Relaxed surfaces of Ti9B16Hg2 (P-3m1)

Miller indices refer to the conventional cell with roughly a = 3.0 Å, c = 33.1 Å. A slab's termination, or an adsorbate's site, needn't be the most stable one. Unless it was free, the lattice is the bulk crystal's, which may come from another functional.

A (01-14) slab (80 B, 10 Hg and 45 Ti atoms), relaxed in r2SCAN:
135
Lattice="3.0367 0 0 0 34.5177 0 0 0 27.2622" pbc="T T F"
Hg 1.518 13.017 6.683
Ti 1.518 20.05 7.63
B 1.518 31.743 7.723
Ti 1.518 2.336 7.777
B 1.518 7.478 7.887
B 1.518 25.053 7.928
B 0 3.92 8.043
B 0 21.514 8.006
Ti 0 9.103 8.162
Ti 0 26.676 8.203
B 0 31.913 8.211
B 1.518 10.867 8.487
B 1.518 28.398 8.561
B 1.518 4.348 8.716
B 1.518 21.942 8.713
Ti 1.518 33.751 8.718
B 0 1.009 8.965
Ti 0 6.155 9.084
Ti 0 23.734 9.128
B 0 11.22 9.193
B 0 28.757 9.243
Hg 0 15.359 9.317
B 1.518 7.923 9.52
Hg 1.518 18.003 9.471
Ti 1.518 12.919 9.614
B 1.518 25.485 9.564
Ti 1.518 30.569 9.622
B 1.518 1.283 9.806
B 0 32.418 9.945
Ti 0 20.663 10.083
Ti 0 3.058 10.185
B 0 8.194 10.332
B 1.518 4.888 10.44
B 0 25.745 10.377
B 1.518 22.405 10.456
Ti 1.518 9.987 10.657
Ti 1.518 27.536 10.707
B 1.518 32.695 10.782
B 0 11.788 10.918
B 0 29.332 10.959
Ti 0 -0.001 11.136
B 0 5.146 11.279
B 0 22.666 11.3
B 1.518 1.797 11.492
Ti 1.518 6.934 11.646
B 1.518 12.086 11.748
Ti 1.518 24.466 11.682
B 1.518 29.621 11.787
B 0 8.734 11.981
B 0 26.275 12.023
Ti 0 13.807 12.09
Hg 1.518 16.274 12.136
Ti 0 31.428 12.122
B 0 2.071 12.317
Hg 0 18.943 12.344
B 1.518 33.232 12.457
Ti 1.518 3.881 12.643
Ti 1.518 21.466 12.625
B 1.518 9.019 12.789
B 1.518 26.558 12.83
B 0 5.674 12.966
B 0 23.179 12.999
Ti 0 10.843 13.104
Ti 0 28.373 13.147
B 0 33.508 13.284
B 1.518 12.65 13.428
B 1.518 30.169 13.462
Ti 1.518 0.801 13.631
B 1.518 5.951 13.8
B 1.518 23.47 13.834
B 0 2.613 13.978
Ti 0 7.747 14.115
Ti 0 25.278 14.158
B 0 12.941 14.263
B 0 30.446 14.296
B 1.518 9.563 14.432
B 1.518 27.101 14.473
Ti 1.518 14.655 14.637
Ti 1.518 32.24 14.619
B 1.518 2.888 14.806
Hg 0 17.178 14.918
B 0 34.05 14.945
Ti 0 4.693 15.14
Hg 1.518 19.846 15.126
B 0 9.846 15.239
Ti 0 22.314 15.172
B 0 27.387 15.281
B 1.518 6.5 15.476
B 1.518 24.035 15.514
Ti 1.518 11.655 15.58
Ti 1.518 29.186 15.616
B 1.518 34.324 15.77
B 0 13.455 15.962
B 0 30.975 15.983
Ti 0 1.604 16.127
B 0 6.788 16.303
B 0 24.332 16.344
B 1.518 3.425 16.48
Ti 1.518 8.585 16.555
Ti 1.518 26.133 16.606
B 1.518 13.716 16.806
B 1.518 31.233 16.822
B 0 10.375 16.885
B 0 27.927 16.93
Ti 0 33.062 17.077
Ti 0 15.457 17.179
B 0 3.703 17.317
B 1.518 0.32 17.456
Ti 1.518 5.551 17.64
Ti 1.518 23.201 17.648
B 1.518 10.635 17.698
B 1.518 28.197 17.742
Hg 1.518 18.118 17.791
Hg 0 20.761 17.945
B 0 7.364 18.019
Ti 0 12.387 18.135
B 0 24.901 18.07
Ti 0 29.966 18.178
B 0 0.594 18.297
Ti 1.518 2.37 18.545
B 1.518 14.179 18.549
B 1.518 31.772 18.546
B 1.518 7.722 18.701
B 1.518 25.253 18.775
B 0 4.207 19.051
Ti 0 9.444 19.059
Ti 0 27.017 19.1
B 0 32.201 19.22
B 1.518 11.068 19.334
B 0 14.606 19.256
B 1.518 28.642 19.375
B 1.518 4.378 19.539
Ti 1.518 33.784 19.485
Ti 1.518 16.071 19.632
Hg 1.518 23.104 20.579

A (10-14) slab (80 B, 10 Hg and 45 Ti atoms), relaxed in r2SCAN with the first 49 atoms held:
135
Lattice="3.0367 0 0 0 34.5177 0 0 0 27.1833" pbc="T T F"
B 0 20.046 11.336
B 1.518 5.79 11.377
B 1.518 23.383 11.484
Ti 1.518 0.661 11.576
Ti 1.518 18.318 11.704
B 1.518 30.047 11.775
B 0 33.379 11.921
Ti 0 10.589 11.992
Ti 0 28.247 12.12
B 0 5.525 12.212
B 0 23.117 12.319
B 1.518 8.861 12.359
B 1.518 26.449 12.465
Ti 1.518 3.72 12.555
Hg 1.518 15.565 12.664
Ti 1.518 21.312 12.662
B 1.518 33.111 12.755
B 0 1.924 12.901
B 0 19.5 13.003
Ti 0 31.312 13.1
B 0 8.606 13.198
B 0 26.182 13.3
B 1.518 29.513 13.445
Ti 1.518 6.794 13.539
Hg 1.518 12.541 13.537
Ti 1.518 24.386 13.645
B 1.518 1.657 13.736
B 1.518 19.245 13.841
B 0 4.989 13.882
B 0 22.581 13.988
Ti 0 34.377 14.081
Ti 0 17.517 14.209
B 0 29.245 14.28
B 1.518 32.577 14.426
Ti 1.518 9.788 14.497
Ti 1.518 27.446 14.624
B 1.518 4.723 14.717
B 1.518 22.316 14.824
B 0 8.06 14.864
B 0 25.648 14.969
Ti 0 2.918 15.06
Hg 0 14.763 15.168
Ti 0 20.51 15.166
B 0 32.309 15.26
B 1.518 1.123 15.406
B 1.518 18.699 15.507
Ti 1.518 30.51 15.605
B 1.518 7.804 15.703
B 1.518 25.38 15.804
Hg 1.518 17.209 7.504
B 1.518 10.306 7.567
Ti 1.518 5.218 7.674
B 1.518 27.924 7.712
B 1.518 0.063 7.827
Hg 1.518 13.981 7.798
Ti 1.518 22.829 7.79
B 0 3.64 7.953
B 0 10.13 8.085
B 0 21.208 8.069
Ti 0 32.953 8.129
B 0 27.751 8.203
B 1.518 31.233 8.512
B 1.518 3.217 8.633
Ti 1.518 8.334 8.584
Ti 1.518 25.922 8.712
B 1.518 20.824 8.75
B 0 6.553 8.855
Ti 0 1.408 9.011
B 0 24.15 8.968
Ti 0 19.143 9.184
B 0 30.886 9.206
Ti 1.518 11.374 9.422
B 1.518 34.162 9.465
Ti 1.518 29.087 9.608
B 1.518 6.294 9.694
B 0 9.661 9.83
B 1.518 23.888 9.809
B 0 27.254 9.943
Ti 0 4.513 10.088
Hg 0 16.342 10.134
Ti 0 22.114 10.2
B 0 33.905 10.279
B 1.518 2.691 10.36
B 1.518 20.294 10.492
Ti 1.518 32.119 10.643
B 1.518 9.402 10.67
Hg 0 13.42 10.793
B 1.518 26.981 10.782
B 0 30.329 10.933
Ti 0 7.586 11.034
Ti 0 25.173 11.139
B 0 2.441 11.205
Ti 0 5.999 16.032
B 0 28.73 15.977
Hg 0 11.767 16.129
Ti 0 23.603 16.15
B 0 0.838 16.245
B 0 18.424 16.346
B 1.518 4.183 16.397
B 1.518 21.793 16.503
Ti 1.518 33.568 16.537
Ti 1.518 16.679 16.702
B 1.518 28.48 16.821
B 0 31.783 16.902
Ti 0 8.983 17.063
Ti 0 26.656 17.091
B 0 3.909 17.235
B 0 21.525 17.343
B 1.518 7.24 17.361
B 1.518 24.886 17.485
Ti 1.518 2.072 17.567
Ti 1.518 19.701 17.659
B 1.518 31.525 17.716
B 0 0.283 17.975
B 0 17.916 18.041
B 0 6.982 18.209
Hg 1.518 13.823 18.19
Ti 0 29.765 18.172
B 0 24.616 18.325
Ti 1.518 5.225 18.472
Ti 1.518 22.853 18.575
B 1.518 27.957 18.551
B 1.518 34.455 18.669
Hg 1.518 10.962 18.76
B 1.518 17.564 18.794
B 0 3.398 18.973
B 0 21.014 19.076
Ti 0 32.735 19.052
Ti 0 16.047 19.156
B 0 27.534 19.228
Ti 1.518 8.248 19.332
B 1.518 31.109 19.354
B 1.518 3.212 19.466
Ti 1.518 25.952 19.504
B 1.518 20.852 19.567

A (10-14) slab (80 B, 10 Hg and 45 Ti atoms), relaxed in r2SCAN with the first 49 atoms held:
135
Lattice="3.0367 0 0 0 34.5177 0 0 0 27.0779" pbc="T T F"
B 1.518 31.116 11.379
Ti 1.518 8.397 11.473
Hg 1.518 14.144 11.471
Ti 1.518 25.989 11.579
B 1.518 3.26 11.67
B 0 6.592 11.815
B 1.518 20.848 11.775
B 0 24.184 11.922
Ti 0 1.462 12.015
Ti 0 19.12 12.142
B 0 30.848 12.214
Ti 1.518 11.391 12.431
B 1.518 34.18 12.359
Ti 1.518 29.048 12.558
B 1.518 6.326 12.651
B 0 9.663 12.798
B 1.518 23.919 12.758
B 0 27.25 12.903
Ti 0 4.521 12.994
Hg 0 16.366 13.102
Ti 0 22.113 13.1
B 0 33.912 13.194
B 1.518 2.726 13.34
B 1.518 20.302 13.441
Ti 1.518 32.113 13.539
B 1.518 9.407 13.637
B 1.518 26.983 13.738
B 0 30.314 13.884
Ti 0 7.596 13.978
Hg 0 13.343 13.976
Ti 0 25.188 14.084
B 0 2.459 14.175
B 1.518 5.79 14.32
B 0 20.046 14.28
B 1.518 23.383 14.427
Ti 1.518 0.661 14.52
Ti 1.518 18.318 14.647
B 1.518 30.047 14.718
Ti 0 10.589 14.935
B 0 33.379 14.864
Ti 0 28.247 15.063
B 0 5.525 15.156
B 1.518 8.861 15.303
B 0 23.117 15.262
B 1.518 26.449 15.408
Ti 1.518 3.72 15.499
Hg 1.518 15.565 15.607
Ti 1.518 21.312 15.605
B 1.518 33.111 15.699
Ti 1.518 12.894 7.493
B 1.518 1.137 7.607
B 1.518 7.798 7.725
Ti 1.518 30.55 7.679
B 0 11.39 7.83
B 1.518 25.416 7.835
Hg 0 18.16 7.911
Ti 0 6.167 8.022
B 0 28.968 7.957
B 0 0.965 8.1
Ti 0 23.79 8.123
B 1.518 4.447 8.406
B 1.518 10.959 8.536
B 1.518 22.079 8.51
Hg 0 15.096 8.558
B 1.518 28.546 8.634
Ti 1.518 33.656 8.609
Ti 0 9.136 8.912
B 0 31.884 8.859
Ti 0 26.744 9.019
B 0 4.101 9.099
B 0 21.691 9.168
B 1.518 7.373 9.362
Ti 1.518 2.301 9.503
B 1.518 24.981 9.47
Ti 1.518 19.998 9.598
B 1.518 31.616 9.699
B 0 0.467 9.838
Ti 0 12.196 9.927
Ti 0 29.845 10.092
B 0 7.121 10.176
B 1.518 10.445 10.252
B 0 24.717 10.281
B 1.518 28.021 10.364
Ti 1.518 5.33 10.538
Hg 1.518 17.126 10.502
Ti 1.518 22.928 10.647
B 1.518 0.194 10.677
B 0 3.542 10.827
B 0 21.115 10.923
Ti 0 32.902 11.034
B 0 10.199 11.104
B 0 27.769 11.208
B 0 1.94 15.87
B 0 19.51 15.974
Ti 0 31.325 16.044
B 0 8.594 16.155
B 0 26.167 16.25
Ti 1.518 6.781 16.431
B 1.518 29.515 16.401
Ti 1.518 24.379 16.54
Hg 1.518 12.583 16.576
B 1.518 1.688 16.713
B 0 4.992 16.796
B 1.518 19.264 16.826
B 0 22.588 16.902
Ti 0 34.382 16.986
Ti 0 17.513 17.151
B 0 29.242 17.24
B 1.518 32.611 17.379
Ti 1.518 9.711 17.479
B 1.518 4.728 17.608
Ti 1.518 27.408 17.575
B 1.518 22.336 17.716
B 0 8.018 17.91
B 0 25.608 17.978
Ti 0 2.965 18.059
Ti 0 20.573 18.166
B 0 32.343 18.219
B 1.518 1.163 18.444
Hg 0 14.613 18.52
B 1.518 18.75 18.542
Ti 1.518 30.571 18.469
B 1.518 7.63 18.568
B 1.518 25.262 18.672
Ti 0 5.919 18.955
B 0 28.744 18.978
B 0 0.741 19.121
Ti 0 23.542 19.056
B 1.518 4.293 19.243
Hg 0 11.549 19.167
B 0 18.319 19.248
B 1.518 21.911 19.353
Ti 1.518 33.677 19.399
B 1.518 28.572 19.471
Ti 1.518 16.815 19.585

A (01-15) slab (80 B, 10 Hg and 45 Ti atoms), relaxed in r2SCAN with the first 54 atoms held:
135
Lattice="3.0367 0 0 -1.5183 35.4078 0 0 0 26.2491" pbc="T T F"
B 1.518 21.691 10.989
B 0 28.649 11.039
B 0 0.191 11.091
B 1.518 7.144 11.143
Ti 0 23.511 11.205
Ti 1.518 2.011 11.307
Ti 1.518 30.467 11.256
Ti 0 8.967 11.358
B 1.518 25.334 11.42
B 0 3.829 11.524
B 0 32.287 11.472
B 1.518 10.787 11.574
B 0 25.661 12.234
B 1.518 4.155 12.338
B 1.518 32.612 12.286
B 0 11.124 12.383
Hg 1.518 18.103 12.424
Ti 0 20.592 12.373
Ti 1.518 27.485 12.448
Ti 0 34.431 12.502
Ti 0 5.97 12.556
Ti 1.518 12.862 12.632
Hg 0 15.351 12.581
B 1.518 22.331 12.622
B 0 0.843 12.719
B 0 29.3 12.666
B 1.518 7.793 12.771
B 0 22.667 13.431
B 1.518 1.168 13.533
B 1.518 29.625 13.48
B 0 8.12 13.585
Ti 1.518 24.487 13.647
Ti 0 2.988 13.749
Ti 0 31.443 13.697
Ti 1.518 9.944 13.799
B 0 26.311 13.862
B 1.518 33.264 13.914
B 1.518 4.806 13.966
B 0 11.764 14.016
B 1.518 26.638 14.675
B 0 33.588 14.728
B 0 5.131 14.78
B 1.518 12.1 14.825
Ti 1.518 21.569 14.815
Ti 0 0 14.944
Hg 0 19.08 14.866
Ti 0 28.461 14.89
Ti 1.518 6.947 14.998
Hg 1.518 16.328 15.022
Ti 0 13.839 15.074
B 0 23.307 15.063
B 1.518 30.277 15.108
B 1.518 1.819 15.161
B 0 8.77 15.213
Hg 1.518 16.098 6.935
Hg 0 13.251 7.304
B 0 23.808 7.433
B 1.518 2.305 7.537
Ti 0 18.655 7.501
B 1.518 30.766 7.484
B 0 9.178 7.594
Ti 1.518 25.468 7.6
Ti 0 3.959 7.708
Ti 1.518 10.712 7.686
Ti 0 32.423 7.656
B 1.518 20.178 7.809
B 0 27.17 7.859
B 1.518 34.124 7.914
B 1.518 5.658 7.97
B 0 20.686 8.464
B 1.518 27.645 8.486
B 0 34.598 8.54
B 0 6.13 8.594
Ti 1.518 22.563 8.71
Ti 0 29.511 8.75
Ti 0 1.053 8.803
Ti 1.518 7.976 8.869
B 0 24.365 9.029
B 1.518 2.853 9.133
B 1.518 31.314 9.08
B 0 9.783 9.175
Hg 0 17.007 9.816
B 1.518 24.69 9.819
B 0 3.178 9.923
B 0 31.64 9.87
B 1.518 10.139 9.952
Hg 1.518 14.337 9.965
Ti 1.518 19.59 9.954
B 0 21.349 10.149
Ti 0 26.509 10.052
Ti 1.518 33.458 10.105
Ti 1.518 4.994 10.16
Ti 0 11.879 10.178
B 1.518 28.332 10.19
B 0 35.285 10.243
B 0 6.82 10.298
B 1.518 23.655 15.883
B 0 2.131 16.01
Ti 0 25.471 16.04
B 0 30.589 15.958
Ti 1.518 3.956 16.147
B 1.518 9.08 16.06
Ti 1.518 32.414 16.095
Ti 0 10.911 16.195
B 1.518 27.287 16.276
B 0 34.234 16.329
B 0 5.774 16.382
B 1.518 12.733 16.444
B 0 27.606 17.065
B 1.518 34.559 17.119
B 1.518 6.099 17.173
B 0 13.047 17.237
Ti 0 22.604 17.25
Ti 1.518 0.953 17.448
Ti 1.518 29.41 17.399
Ti 0 7.894 17.502
Hg 1.518 20.117 17.58
B 1.518 24.31 17.597
B 0 2.815 17.714
Ti 1.518 14.755 17.724
B 0 31.276 17.661
B 1.518 9.756 17.753
Hg 0 17.343 17.905
B 0 24.73 18.224
B 1.518 3.289 18.339
B 1.518 31.751 18.287
B 0 10.236 18.387
Ti 1.518 26.496 18.491
Ti 0 33.451 18.545
Ti 0 4.989 18.599
Ti 1.518 11.897 18.656
B 0 28.144 18.663
B 1.518 35.106 18.715
B 1.518 6.644 18.769
B 0 13.597 18.844

A (10-16) slab (80 B, 10 Hg and 45 Ti atoms), relaxed in r2SCAN with the first 49 atoms held:
135
Lattice="3.0367 0 0 0 36.4663 0 0 0 26.3302" pbc="T T F"
B 1.518 5.356 11.114
Ti 0 3.521 11.206
B 1.518 1.695 11.302
B 0 23.905 11.266
B 0 20.229 11.446
Ti 1.518 22.07 11.357
Ti 1.518 10.403 11.592
B 0 8.641 11.718
B 1.518 30.843 11.679
Ti 0 29.013 11.773
B 1.518 27.185 11.868
B 0 1.316 12.092
B 1.518 19.86 12.241
Ti 1.518 35.954 12.187
B 0 34.124 12.281
Ti 0 18.098 12.368
B 1.518 8.272 12.514
Ti 0 6.431 12.602
B 1.518 4.596 12.694
B 0 26.806 12.658
B 0 23.145 12.845
Ti 1.518 24.98 12.754
Hg 0 15.239 12.94
B 1.518 33.744 13.071
Ti 0 31.915 13.165
B 1.518 30.085 13.26
Hg 0 12.124 13.39
B 0 4.218 13.485
Ti 1.518 2.383 13.576
B 1.518 22.767 13.636
B 0 0.557 13.672
Ti 0 20.932 13.728
B 1.518 19.091 13.817
Ti 0 9.265 13.962
B 0 29.705 14.049
B 1.518 7.503 14.089
Ti 1.518 27.876 14.144
B 0 26.047 14.238
B 1.518 0.178 14.463
B 0 18.722 14.612
Ti 0 34.816 14.558
Ti 1.518 16.96 14.739
B 1.518 32.986 14.652
B 0 7.134 14.885
Ti 1.518 5.293 14.973
B 1.518 25.668 15.029
B 0 3.458 15.065
Ti 0 23.842 15.125
B 1.518 22.007 15.216
B 0 3.45 7.417
Ti 1.518 1.787 7.482
B 0 0.041 7.629
Ti 0 20.594 7.624
B 1.518 22.098 7.596
B 1.518 10.376 7.776
Ti 0 8.672 7.877
Hg 0 14.413 7.93
B 1.518 7.009 8.045
Hg 0 17.617 8.015
B 0 28.976 7.992
Ti 1.518 27.31 8.051
B 0 25.598 8.196
B 1.518 36.02 8.224
Ti 0 34.174 8.476
B 1.518 32.512 8.599
B 0 6.496 8.653
Ti 1.518 4.621 8.768
B 1.518 25.087 8.788
Ti 0 11.474 8.897
Ti 0 23.222 8.939
B 0 2.805 8.975
B 1.518 21.403 9.136
B 0 31.993 9.201
Ti 1.518 30.132 9.341
B 1.518 9.734 9.353
B 0 28.314 9.546
B 1.518 2.439 9.745
Ti 0 0.616 9.863
B 0 21.006 9.891
B 1.518 35.252 9.886
Ti 1.518 19.24 9.974
B 0 9.406 10.143
B 0 5.713 10.288
Ti 1.518 7.554 10.278
B 1.518 27.938 10.314
B 1.518 24.283 10.444
Ti 0 26.11 10.429
Hg 1.518 16.366 10.501
Hg 1.518 13.3 10.724
B 0 34.873 10.688
Ti 1.518 33.048 10.833
B 0 31.214 10.857
Ti 1.518 30.781 15.497
B 0 32.615 15.474
Hg 1.518 14.063 15.606
B 0 28.956 15.642
Hg 1.518 10.997 15.829
Ti 0 1.252 15.902
B 1.518 3.079 15.886
B 0 21.65 16.042
B 1.518 35.891 16.017
Ti 1.518 19.808 16.052
B 0 17.957 16.187
B 0 6.357 16.439
Ti 1.518 8.123 16.356
B 1.518 28.577 16.444
Ti 0 26.746 16.468
B 1.518 24.924 16.586
B 0 35.515 16.784
B 1.518 17.628 16.977
Ti 1.518 33.697 16.989
B 0 31.836 17.129
B 1.518 5.96 17.194
Ti 0 4.141 17.391
Ti 0 15.888 17.434
B 0 24.557 17.355
B 1.518 2.276 17.542
Ti 1.518 22.742 17.563
B 0 20.866 17.677
B 1.518 31.317 17.731
Ti 0 29.655 17.854
B 0 1.765 18.134
B 1.518 27.809 18.106
Ti 1.518 0.053 18.279
Hg 0 9.746 18.315
B 1.518 20.354 18.285
B 0 34.853 18.338
Hg 0 12.95 18.401
Ti 0 18.69 18.453
B 1.518 16.987 18.555
B 1.518 5.265 18.734
Ti 0 6.769 18.706
B 0 27.322 18.701
Ti 1.518 25.576 18.848
B 0 23.913 18.914
